Relaxed surfaces of Au3Ni5Ir10 (P4/mmm)

Miller indices refer to the conventional cell with roughly a = 2.7 Å, c = 34.4 Å. A slab's termination, or an adsorbate's site, needn't be the most stable one. Unless it was free, the lattice is the bulk crystal's, which may come from another functional.

A (001) slab (3 Au, 10 Ir and 5 Ni atoms, net moment 0.1 μB), relaxed in r2SCAN with the first 9 atoms held:
18
Lattice="2.7161 0 0 0 2.7161 0 0 0 45.6026" pbc="T T F"
Au 0 0 5.911
Au 1.358 1.358 8.225
Ni 0 0 10.133
Ir 1.358 1.358 11.835
Ir 0 0 13.74
Ir 1.358 1.358 15.641
Ni 0 0 17.369
Ir 1.358 1.358 19.101
Ir 0 0 20.964
Ni 1.358 1.358 22.705
Ir 0 0 24.445
Ir 1.358 1.358 26.31
Ni 0 0 28.043
Ir 1.358 1.358 29.766
Ir 0 0 31.67
Ir 1.358 1.358 33.575
Ni 0 0 35.287
Au 1.358 1.358 37.173

A (001) slab with H added as an adsorbate (15 Au, 1 H, 50 Ir and 25 Ni atoms, net moment 0.2 μB), relaxed in r2SCAN with the first 45 atoms held:
91
Lattice="2.7161 5.4323 0 -5.4323 2.7161 0 0 0 45.6026" pbc="T T F"
Au -1.358 1.358 5.913
Au -4.074 4.074 5.913
Au -1.358 4.074 5.913
Au 1.358 4.074 5.913
Au -1.358 6.79 5.913
Ni 0 0 7.804
Ni -2.716 2.716 7.804
Ni 0 2.716 7.804
Ni -2.716 5.432 7.804
Ni 0 5.432 7.804
Ir -1.358 1.358 9.517
Ir -4.074 4.074 9.517
Ir -1.358 4.074 9.517
Ir 1.358 4.074 9.517
Ir -1.358 6.79 9.517
Ir 0 0 11.422
Ir -2.716 2.716 11.422
Ir 0 2.716 11.422
Ir -2.716 5.432 11.422
Ir 0 5.432 11.422
Ir -1.358 1.358 13.323
Ir -4.074 4.074 13.323
Ir -1.358 4.074 13.323
Ir 1.358 4.074 13.323
Ir -1.358 6.79 13.323
Ni 0 0 15.051
Ni -2.716 2.716 15.051
Ni 0 2.716 15.051
Ni -2.716 5.432 15.051
Ni 0 5.432 15.051
Ir -1.358 1.358 16.783
Ir -4.074 4.074 16.783
Ir -1.358 4.074 16.783
Ir 1.358 4.074 16.783
Ir -1.358 6.79 16.783
Ir 0 0 18.646
Ir -2.716 2.716 18.646
Ir 0 2.716 18.646
Ir -2.716 5.432 18.646
Ir 0 5.432 18.646
Ni -1.358 1.358 20.392
Ni -4.074 4.074 20.392
Ni -1.358 4.074 20.392
Ni 1.358 4.074 20.392
Ni -1.358 6.79 20.392
Ir 0 0 22.131
Ir -2.716 2.716 22.13
Ir 0 2.716 22.131
Ir -2.716 5.433 22.131
Ir 0 5.432 22.131
Ir -1.359 1.359 23.996
Ir -4.074 4.073 23.996
Ir -1.358 4.075 23.996
Ir 1.358 4.074 23.996
Ir -1.358 6.79 23.996
Ni -5.431 2.716 25.727
Ni -2.716 2.716 25.727
Ni -0.001 2.716 25.727
Ni -2.717 5.433 25.726
Ni 0.001 5.432 25.726
Ir -1.357 1.358 27.452
Ir -4.075 4.074 27.452
Ir -1.358 4.074 27.455
Ir 1.358 4.074 27.453
Ir -1.358 6.791 27.455
Ir -2.716 2.716 29.355
Ir 0.002 2.717 29.355
Ir -2.713 5.432 29.352
Ir -0.003 5.433 29.352
Ir 2.714 5.431 29.355
Ir -1.354 1.356 31.263
Ir -4.078 4.077 31.263
Ir -1.359 4.072 31.265
Ir 1.358 4.074 31.264
Ir -1.357 6.792 31.265
Ni -2.716 2.716 32.955
Ni 0.005 2.73 32.969
Ni -2.714 5.442 32.961
Ni -0.002 5.422 32.961
Ni -2.722 8.135 32.969
Au -1.354 1.355 34.841
Au -4.079 4.077 34.841
Au -1.357 4.066 34.876
Au 1.358 4.074 34.917
Au -1.359 6.798 34.876
Au -2.716 2.716 37.139
Au -2.711 5.431 37.147
Au -0.005 5.434 37.147
Au 0.003 2.764 37.313
Au -2.72 8.1 37.313
H 0 1.358 38.329

A (001) slab with H added as an adsorbate (15 Au, 1 H, 50 Ir and 25 Ni atoms, net moment 0.2 μB), relaxed in r2SCAN with the first 45 atoms held:
91
Lattice="2.7161 5.4323 0 -5.4323 2.7161 0 0 0 45.6026" pbc="T T F"
Au 0 0 5.911
Au -2.716 2.716 5.911
Au 0 2.716 5.911
Au -2.716 5.432 5.911
Au 0 5.432 5.911
Au -1.358 1.358 8.225
Au -4.074 4.074 8.225
Au -1.358 4.074 8.225
Au 1.358 4.074 8.225
Au -1.358 6.79 8.225
Ni 0 0 10.133
Ni -2.716 2.716 10.133
Ni 0 2.716 10.133
Ni -2.716 5.432 10.133
Ni 0 5.432 10.133
Ir -1.358 1.358 11.835
Ir -4.074 4.074 11.835
Ir -1.358 4.074 11.835
Ir 1.358 4.074 11.835
Ir -1.358 6.79 11.835
Ir 0 0 13.74
Ir -2.716 2.716 13.74
Ir 0 2.716 13.74
Ir -2.716 5.432 13.74
Ir 0 5.432 13.74
Ir -1.358 1.358 15.641
Ir -4.074 4.074 15.641
Ir -1.358 4.074 15.641
Ir 1.358 4.074 15.641
Ir -1.358 6.79 15.641
Ni 0 0 17.369
Ni -2.716 2.716 17.369
Ni 0 2.716 17.369
Ni -2.716 5.432 17.369
Ni 0 5.432 17.369
Ir -1.358 1.358 19.101
Ir -4.074 4.074 19.101
Ir -1.358 4.074 19.101
Ir 1.358 4.074 19.101
Ir -1.358 6.79 19.101
Ir 0 0 20.964
Ir -2.716 2.716 20.964
Ir 0 2.716 20.964
Ir -2.716 5.432 20.964
Ir 0 5.432 20.964
Ni -1.358 1.358 22.705
Ni -4.074 4.074 22.705
Ni -1.358 4.074 22.705
Ni 1.358 4.074 22.705
Ni -1.358 6.79 22.706
Ir 0 0 24.447
Ir -2.716 2.716 24.447
Ir 0 2.716 24.448
Ir -2.716 5.433 24.447
Ir 0 5.432 24.447
Ir -1.359 1.357 26.314
Ir -4.075 4.075 26.314
Ir -1.357 4.074 26.314
Ir 1.359 4.075 26.314
Ir -1.358 6.79 26.314
Ni -2.716 2.719 28.045
Ni 0 2.716 28.048
Ni -2.716 5.43 28.045
Ni 0 5.433 28.046
Ni -2.716 8.147 28.046
Ir -1.359 1.358 29.774
Ir -4.075 4.074 29.774
Ir -1.357 4.075 29.774
Ir 1.359 4.074 29.774
Ir -1.358 6.79 29.775
Ir -5.431 2.716 31.675
Ir -2.715 2.716 31.682
Ir 0 2.716 31.672
Ir -2.717 5.432 31.682
Ir -0.001 5.432 31.675
Ir -1.353 1.357 33.588
Ir -4.073 4.081 33.583
Ir -1.359 4.067 33.583
Ir 1.353 4.076 33.588
Ir -1.358 6.79 33.58
Ni -2.695 2.703 35.294
Ni 0 2.716 35.306
Ni -2.737 5.446 35.294
Ni 0.006 5.434 35.284
Ni 2.71 5.431 35.284
Au -4.068 4.07 37.153
Au -1.364 4.079 37.153
Au -1.358 6.79 37.155
Au -1.352 1.387 37.258
Au 1.352 4.046 37.258
H 1.358 5.432 38.339

A (001) slab with H added as an adsorbate (15 Au, 1 H, 50 Ir and 25 Ni atoms, net moment 0.2 μB), relaxed in r2SCAN with the first 45 atoms held:
91
Lattice="2.7161 5.4323 0 -5.4323 2.7161 0 0 0 45.6026" pbc="T T F"
Au -1.358 1.358 5.913
Au -4.074 4.074 5.913
Au -1.358 4.074 5.913
Au 1.358 4.074 5.913
Au -1.358 6.79 5.913
Ni 0 0 7.804
Ni -2.716 2.716 7.804
Ni 0 2.716 7.804
Ni -2.716 5.432 7.804
Ni 0 5.432 7.804
Ir -1.358 1.358 9.517
Ir -4.074 4.074 9.517
Ir -1.358 4.074 9.517
Ir 1.358 4.074 9.517
Ir -1.358 6.79 9.517
Ir 0 0 11.422
Ir -2.716 2.716 11.422
Ir 0 2.716 11.422
Ir -2.716 5.432 11.422
Ir 0 5.432 11.422
Ir -1.358 1.358 13.323
Ir -4.074 4.074 13.323
Ir -1.358 4.074 13.323
Ir 1.358 4.074 13.323
Ir -1.358 6.79 13.323
Ni 0 0 15.051
Ni -2.716 2.716 15.051
Ni 0 2.716 15.051
Ni -2.716 5.432 15.051
Ni 0 5.432 15.051
Ir -1.358 1.358 16.783
Ir -4.074 4.074 16.783
Ir -1.358 4.074 16.783
Ir 1.358 4.074 16.783
Ir -1.358 6.79 16.783
Ir 0 0 18.646
Ir -2.716 2.716 18.646
Ir 0 2.716 18.646
Ir -2.716 5.432 18.646
Ir 0 5.432 18.646
Ni -1.358 1.358 20.392
Ni -4.074 4.074 20.392
Ni -1.358 4.074 20.392
Ni 1.358 4.074 20.392
Ni -1.358 6.79 20.392
Ir 0 0 22.131
Ir -2.716 2.716 22.131
Ir 0 2.716 22.131
Ir -2.716 5.432 22.131
Ir 0 5.432 22.131
Ir -1.358 1.358 23.997
Ir -4.074 4.074 23.997
Ir -1.358 4.075 23.997
Ir 1.358 4.074 23.997
Ir -1.358 6.79 23.997
Ni 0 0.001 25.73
Ni -2.716 2.715 25.73
Ni -0.001 2.716 25.73
Ni -2.716 5.432 25.729
Ni 0.001 5.432 25.73
Ir -1.358 1.358 27.457
Ir -4.074 4.074 27.457
Ir -1.358 4.075 27.457
Ir 1.358 4.074 27.457
Ir -1.359 6.79 27.457
Ir 0 0 29.359
Ir -2.716 2.716 29.359
Ir 0 2.716 29.359
Ir -2.716 5.432 29.357
Ir 0 5.433 29.359
Ir -1.358 1.358 31.268
Ir -4.075 4.075 31.269
Ir -1.358 4.073 31.269
Ir 1.358 4.075 31.269
Ir -1.357 6.79 31.269
Ni -2.729 2.732 32.97
Ni 0.016 2.729 32.97
Ni -2.716 5.432 32.972
Ni -0.016 5.419 32.97
Ni -2.703 8.133 32.97
Au -1.358 1.358 34.785
Au -4.077 4.071 34.902
Au -1.354 4.071 34.902
Au 1.354 4.077 34.902
Au -1.355 6.794 34.902
Au -2.716 5.432 37.154
Au -2.727 2.723 37.258
Au 0.007 2.727 37.258
Au -0.007 5.422 37.258
Au -2.706 8.142 37.258
H -1.358 1.358 37.776

A (001) slab with O added as an adsorbate (15 Au, 50 Ir, 25 Ni and 1 O atoms, net moment 0.2 μB), relaxed in r2SCAN with the first 45 atoms held:
91
Lattice="2.7161 5.4323 0 -5.4323 2.7161 0 0 0 45.6026" pbc="T T F"
Au 0 0 5.911
Au -2.716 2.716 5.911
Au 0 2.716 5.911
Au -2.716 5.432 5.911
Au 0 5.432 5.911
Au -1.358 1.358 8.225
Au -4.074 4.074 8.225
Au -1.358 4.074 8.225
Au 1.358 4.074 8.225
Au -1.358 6.79 8.225
Ni 0 0 10.133
Ni -2.716 2.716 10.133
Ni 0 2.716 10.133
Ni -2.716 5.432 10.133
Ni 0 5.432 10.133
Ir -1.358 1.358 11.835
Ir -4.074 4.074 11.835
Ir -1.358 4.074 11.835
Ir 1.358 4.074 11.835
Ir -1.358 6.79 11.835
Ir 0 0 13.74
Ir -2.716 2.716 13.74
Ir 0 2.716 13.74
Ir -2.716 5.432 13.74
Ir 0 5.432 13.74
Ir -1.358 1.358 15.641
Ir -4.074 4.074 15.641
Ir -1.358 4.074 15.641
Ir 1.358 4.074 15.641
Ir -1.358 6.79 15.641
Ni 0 0 17.369
Ni -2.716 2.716 17.369
Ni 0 2.716 17.369
Ni -2.716 5.432 17.369
Ni 0 5.432 17.369
Ir -1.358 1.358 19.101
Ir -4.074 4.074 19.101
Ir -1.358 4.074 19.101
Ir 1.358 4.074 19.101
Ir -1.358 6.79 19.101
Ir 0 0 20.964
Ir -2.716 2.716 20.964
Ir 0 2.716 20.964
Ir -2.716 5.432 20.964
Ir 0 5.432 20.964
Ni -1.358 1.358 22.704
Ni -4.074 4.074 22.704
Ni -1.358 4.074 22.703
Ni 1.358 4.074 22.704
Ni -1.358 6.79 22.704
Ir 0 0 24.443
Ir -2.716 2.716 24.442
Ir 0 2.716 24.442
Ir -2.716 5.432 24.442
Ir 0 5.433 24.442
Ir -1.358 1.358 26.309
Ir -4.074 4.074 26.309
Ir -1.358 4.074 26.307
Ir 1.358 4.074 26.309
Ir -1.358 6.791 26.309
Ni 0 0 28.038
Ni -2.715 2.718 28.039
Ni -0.002 2.717 28.039
Ni -2.714 5.431 28.039
Ni -0.001 5.431 28.039
Ir -1.36 1.357 29.764
Ir -4.075 4.076 29.764
Ir -1.358 4.074 29.763
Ir 1.359 4.073 29.764
Ir -1.356 6.792 29.764
Ir 0 0 31.668
Ir -2.716 2.717 31.665
Ir -0.001 2.717 31.665
Ir -2.715 5.432 31.665
Ir 0 5.431 31.665
Ir -1.356 1.363 33.573
Ir -4.069 4.072 33.573
Ir -1.358 4.074 33.577
Ir 1.353 4.077 33.573
Ir -1.36 6.785 33.573
Ni 0 0 35.235
Ni -2.705 2.692 35.291
Ni 0.024 2.727 35.291
Ni -2.74 5.421 35.291
Ni -0.011 5.456 35.291
Au -1.358 4.074 37.135
Au -1.366 1.386 37.171
Au -4.047 4.082 37.171
Au 1.331 4.066 37.171
Au -1.35 6.763 37.171
O 0 0 38.35

A (001) slab with O added as an adsorbate (15 Au, 50 Ir, 25 Ni and 1 O atoms, net moment 0.1 μB), relaxed in r2SCAN with the first 45 atoms held:
91
Lattice="2.7161 5.4323 0 -5.4323 2.7161 0 0 0 45.6026" pbc="T T F"
Au 0 0 5.911
Au -2.716 2.716 5.911
Au 0 2.716 5.911
Au -2.716 5.432 5.911
Au 0 5.432 5.911
Au -1.358 1.358 8.225
Au -4.074 4.074 8.225
Au -1.358 4.074 8.225
Au 1.358 4.074 8.225
Au -1.358 6.79 8.225
Ni 0 0 10.133
Ni -2.716 2.716 10.133
Ni 0 2.716 10.133
Ni -2.716 5.432 10.133
Ni 0 5.432 10.133
Ir -1.358 1.358 11.835
Ir -4.074 4.074 11.835
Ir -1.358 4.074 11.835
Ir 1.358 4.074 11.835
Ir -1.358 6.79 11.835
Ir 0 0 13.74
Ir -2.716 2.716 13.74
Ir 0 2.716 13.74
Ir -2.716 5.432 13.74
Ir 0 5.432 13.74
Ir -1.358 1.358 15.641
Ir -4.074 4.074 15.641
Ir -1.358 4.074 15.641
Ir 1.358 4.074 15.641
Ir -1.358 6.79 15.641
Ni 0 0 17.369
Ni -2.716 2.716 17.369
Ni 0 2.716 17.369
Ni -2.716 5.432 17.369
Ni 0 5.432 17.369
Ir -1.358 1.358 19.101
Ir -4.074 4.074 19.101
Ir -1.358 4.074 19.101
Ir 1.358 4.074 19.101
Ir -1.358 6.79 19.101
Ir 0 0 20.964
Ir -2.716 2.716 20.964
Ir 0 2.716 20.964
Ir -2.716 5.432 20.964
Ir 0 5.432 20.964
Ni -1.358 1.358 22.705
Ni -4.074 4.074 22.705
Ni -1.358 4.074 22.705
Ni 1.358 4.074 22.705
Ni -1.358 6.79 22.705
Ir 0 0 24.445
Ir -2.716 2.716 24.445
Ir 0 2.716 24.445
Ir -2.716 5.432 24.445
Ir 0 5.432 24.445
Ir -1.358 1.357 26.311
Ir -4.075 4.075 26.31
Ir -1.358 4.074 26.31
Ir 1.358 4.074 26.31
Ir -1.358 6.791 26.311
Ni 0 0 28.045
Ni -2.716 2.713 28.042
Ni 0 2.717 28.043
Ni -2.716 5.431 28.043
Ni 0 5.435 28.042
Ir -1.357 1.358 29.772
Ir -4.072 4.074 29.771
Ir -1.358 4.074 29.768
Ir 1.356 4.074 29.771
Ir -1.359 6.791 29.772
Ir 0 0 31.665
Ir -2.716 2.715 31.677
Ir -0.001 2.719 31.671
Ir -2.715 5.43 31.671
Ir 0 5.434 31.677
Ir -1.357 1.355 33.581
Ir -4.079 4.076 33.581
Ir -1.358 4.074 33.578
Ir 1.362 4.073 33.581
Ir -1.359 6.793 33.581
Ni 0 0 35.3
Ni -2.754 2.743 35.29
Ni 0.022 2.72 35.283
Ni -2.738 5.429 35.283
Ni 0.038 5.406 35.29
Au -1.366 1.394 37.122
Au -1.358 4.074 37.133
Au -1.35 6.754 37.122
Au -4.083 3.986 37.281
Au 1.366 4.163 37.281
O 1.358 2.716 38.692

A (001) slab with O added as an adsorbate (15 Au, 50 Ir, 25 Ni and 1 O atoms, net moment 0.2 μB), relaxed in r2SCAN with the first 45 atoms held:
91
Lattice="2.7161 5.4323 0 -5.4323 2.7161 0 0 0 45.6026" pbc="T T F"
Au -1.358 1.358 5.913
Au -4.074 4.074 5.913
Au -1.358 4.074 5.913
Au 1.358 4.074 5.913
Au -1.358 6.79 5.913
Ni 0 0 7.804
Ni -2.716 2.716 7.804
Ni 0 2.716 7.804
Ni -2.716 5.432 7.804
Ni 0 5.432 7.804
Ir -1.358 1.358 9.517
Ir -4.074 4.074 9.517
Ir -1.358 4.074 9.517
Ir 1.358 4.074 9.517
Ir -1.358 6.79 9.517
Ir 0 0 11.422
Ir -2.716 2.716 11.422
Ir 0 2.716 11.422
Ir -2.716 5.432 11.422
Ir 0 5.432 11.422
Ir -1.358 1.358 13.323
Ir -4.074 4.074 13.323
Ir -1.358 4.074 13.323
Ir 1.358 4.074 13.323
Ir -1.358 6.79 13.323
Ni 0 0 15.051
Ni -2.716 2.716 15.051
Ni 0 2.716 15.051
Ni -2.716 5.432 15.051
Ni 0 5.432 15.051
Ir -1.358 1.358 16.783
Ir -4.074 4.074 16.783
Ir -1.358 4.074 16.783
Ir 1.358 4.074 16.783
Ir -1.358 6.79 16.783
Ir 0 0 18.646
Ir -2.716 2.716 18.646
Ir 0 2.716 18.646
Ir -2.716 5.432 18.646
Ir 0 5.432 18.646
Ni -1.358 1.358 20.392
Ni -4.074 4.074 20.392
Ni -1.358 4.074 20.392
Ni 1.358 4.074 20.392
Ni -1.358 6.79 20.392
Ir 0 0 22.131
Ir -2.716 2.716 22.131
Ir 0 2.716 22.131
Ir -2.716 5.432 22.131
Ir 0 5.432 22.131
Ir -1.358 1.358 23.996
Ir -4.074 4.074 23.997
Ir -1.358 4.075 23.997
Ir 1.358 4.074 23.997
Ir -1.359 6.79 23.997
Ni 0 0.001 25.73
Ni -2.716 2.715 25.73
Ni -0.001 2.716 25.73
Ni -2.716 5.432 25.731
Ni 0.001 5.432 25.73
Ir -1.358 1.358 27.459
Ir -4.074 4.074 27.46
Ir -1.358 4.074 27.46
Ir 1.358 4.074 27.46
Ir -1.358 6.79 27.46
Ir 0 0 29.362
Ir -2.716 2.716 29.362
Ir 0 2.716 29.362
Ir -2.716 5.432 29.357
Ir 0 5.432 29.362
Ir -1.358 1.358 31.273
Ir -4.073 4.073 31.269
Ir -1.357 4.075 31.269
Ir 1.357 4.073 31.269
Ir -1.359 6.792 31.269
Ni -2.724 2.734 32.973
Ni 0.018 2.724 32.973
Ni -2.716 5.432 32.976
Ni -0.018 5.424 32.973
Ni -2.708 8.131 32.973
Au -1.358 1.358 34.797
Au -4.077 4.068 34.903
Au -1.351 4.071 34.903
Au 1.351 4.077 34.903
Au -1.355 6.797 34.903
Au -2.716 5.432 37.137
Au 0.035 2.742 37.218
Au -2.742 2.751 37.218
Au -0.035 5.406 37.218
Au -2.69 8.114 37.218
O -1.358 1.358 38.311
